Relaxed structures: F-43m ZnS(110) on P-3m1 Cs2PtC2(10-10)

3 cells of ZnS(110) on 2 of Cs2PtC2(10-10), with [001] along [0001]; the film is strained by −1.0% and −3.2% in the plane and +2.0% along its normal. The learned potential PET-MAD placed the film on the substrate, for up to three pairs of terminations. DFT then relaxed up to 6 Å on each side of the interface, with the rest of the substrate held and the rest of the film rigid, and the same atoms of each slab alone.

The interface (20 C, 20 Cs, 10 Pt, 30 S and 30 Zn atoms), relaxed in r2SCAN+rVV10:
110
Lattice="5.1987 0 0 0 11.2763 0 0 0 57.6" pbc="T T F"
Cs 3.608 2.84 7.26
Cs 3.608 8.478 7.26
Pt 0.29 0.009 8.821
C 2.255 0.009 8.832
Pt 0.29 5.648 8.821
C 2.255 5.647 8.832
C 3.522 0.014 8.852
C 3.522 5.652 8.852
Cs 1.432 2.823 10.506
Cs 1.432 8.461 10.506
Cs 3.76 0 12.074
Cs 3.76 5.638 12.074
Pt 0 2.819 13.702
C 1.965 2.819 13.702
C 3.234 2.819 13.702
Pt 0 8.457 13.702
C 1.965 8.457 13.702
C 3.234 8.457 13.702
Cs 1.439 0 15.33
Cs 1.439 5.638 15.33
Cs 3.76 2.819 16.957
Cs 3.76 8.457 16.957
Pt 0 0 18.585
C 1.965 0 18.585
C 3.234 0 18.585
Pt 0 5.638 18.585
C 1.965 5.638 18.585
C 3.234 5.638 18.585
Cs 1.439 2.819 20.212
Cs 1.439 8.457 20.212
Cs 3.76 0 21.84
Cs 3.76 5.638 21.84
Pt 0 2.819 23.468
C 1.965 2.819 23.468
C 3.234 2.819 23.468
Pt 0 8.457 23.468
C 1.965 8.457 23.468
C 3.234 8.457 23.468
Cs 1.402 5.636 25.143
Cs 1.433 11.271 25.098
Cs 3.728 2.824 26.726
Cs 3.738 8.431 26.727
C 1.814 11.259 28.327
Pt 5.045 11.259 28.337
C 1.861 5.63 28.449
C 3.083 11.261 28.351
C 3.131 5.628 28.472
Pt 5.093 5.629 28.468
Cs 1.39 2.759 29.93
Cs 1.448 8.496 29.967
S 3.648 3.532 32.581
S 3.629 7.32 32.577
S 3.568 11.056 32.553
Zn 4.749 5.435 33.014
Zn 4.658 1.622 33.182
Zn 4.642 9.214 33.215
Zn 2.478 3.553 34.581
Zn 2.476 7.295 34.584
Zn 2.465 11.062 34.59
S 1.127 1.667 34.701
S 1.125 5.424 34.662
S 1.127 9.181 34.712
Zn 5.038 1.669 36.641
S 3.704 3.549 36.581
Zn 5.052 5.423 36.62
S 3.704 7.298 36.583
Zn 5.033 9.18 36.647
S 3.704 11.064 36.587
S 1.128 1.665 38.545
Zn 2.457 3.545 38.545
S 1.128 5.424 38.545
Zn 2.457 7.304 38.545
S 1.128 9.183 38.545
Zn 2.457 11.062 38.545
Zn 5.056 1.665 40.481
S 3.727 3.545 40.481
Zn 5.056 5.424 40.481
S 3.727 7.303 40.481
Zn 5.056 9.183 40.481
S 3.727 11.062 40.481
S 1.128 1.665 42.417
Zn 2.457 3.545 42.418
S 1.128 5.424 42.417
Zn 2.457 7.304 42.418
S 1.128 9.183 42.417
Zn 2.457 11.062 42.418
Zn 5.056 1.665 44.354
S 3.727 3.545 44.354
Zn 5.056 5.424 44.354
S 3.727 7.303 44.354
Zn 5.056 9.183 44.354
S 3.727 11.062 44.354
S 1.109 1.672 46.311
Zn 2.444 3.552 46.26
S 1.109 5.431 46.311
Zn 2.444 7.31 46.26
S 1.109 9.189 46.311
Zn 2.444 11.069 46.26
S 3.734 3.555 48.189
S 3.734 7.314 48.189
S 3.734 11.073 48.189
Zn 5.072 1.676 48.312
Zn 5.072 5.435 48.312
Zn 5.072 9.193 48.312
Zn 2.082 3.557 49.73
Zn 2.082 7.316 49.73
Zn 2.082 11.075 49.73
S 1.023 1.677 50.306
S 1.023 5.436 50.306
S 1.023 9.194 50.306

The strained slab of F-43m ZnS(110) alone (30 S and 30 Zn atoms), relaxed in r2SCAN+rVV10:
60
Lattice="5.1987 0 0 0 11.2763 0 0 0 32" pbc="T T F"
S 3.611 3.544 7.139
S 3.611 7.303 7.14
S 3.611 11.062 7.14
Zn 4.671 1.666 7.714
Zn 4.67 5.424 7.714
Zn 4.67 9.183 7.714
Zn 2.464 3.543 9.139
Zn 2.465 7.302 9.139
Zn 2.464 11.061 9.14
S 1.125 1.664 9.259
S 1.125 5.423 9.259
S 1.124 9.181 9.26
S 3.701 3.542 11.14
S 3.701 7.301 11.141
S 3.701 11.06 11.141
Zn 5.037 1.663 11.19
Zn 5.037 5.421 11.19
Zn 5.037 9.181 11.19
S 1.125 1.66 13.099
Zn 2.454 3.54 13.099
S 1.125 5.419 13.099
Zn 2.454 7.299 13.099
S 1.125 9.178 13.099
Zn 2.454 11.057 13.099
Zn 5.053 1.661 15.036
S 3.724 3.54 15.035
Zn 5.053 5.419 15.036
S 3.724 7.299 15.035
Zn 5.053 9.178 15.036
S 3.724 11.057 15.035
S 1.125 1.66 16.971
Zn 2.454 3.54 16.972
S 1.125 5.419 16.971
Zn 2.454 7.299 16.972
S 1.125 9.178 16.971
Zn 2.454 11.057 16.972
Zn 5.053 1.661 18.908
S 3.724 3.54 18.908
Zn 5.053 5.419 18.908
S 3.724 7.299 18.908
Zn 5.053 9.178 18.908
S 3.724 11.057 18.908
Zn 2.442 3.547 20.814
Zn 2.442 7.305 20.814
Zn 2.442 11.064 20.814
S 1.106 1.667 20.865
S 1.106 5.426 20.865
S 1.106 9.184 20.865
S 3.731 3.55 22.744
S 3.731 7.309 22.744
S 3.731 11.068 22.744
Zn 5.069 1.671 22.866
Zn 5.069 5.43 22.866
Zn 5.069 9.188 22.866
Zn 2.079 3.552 24.285
Zn 2.079 7.311 24.285
Zn 2.079 11.07 24.285
S 1.02 1.672 24.86
S 1.02 5.431 24.86
S 1.02 9.19 24.86
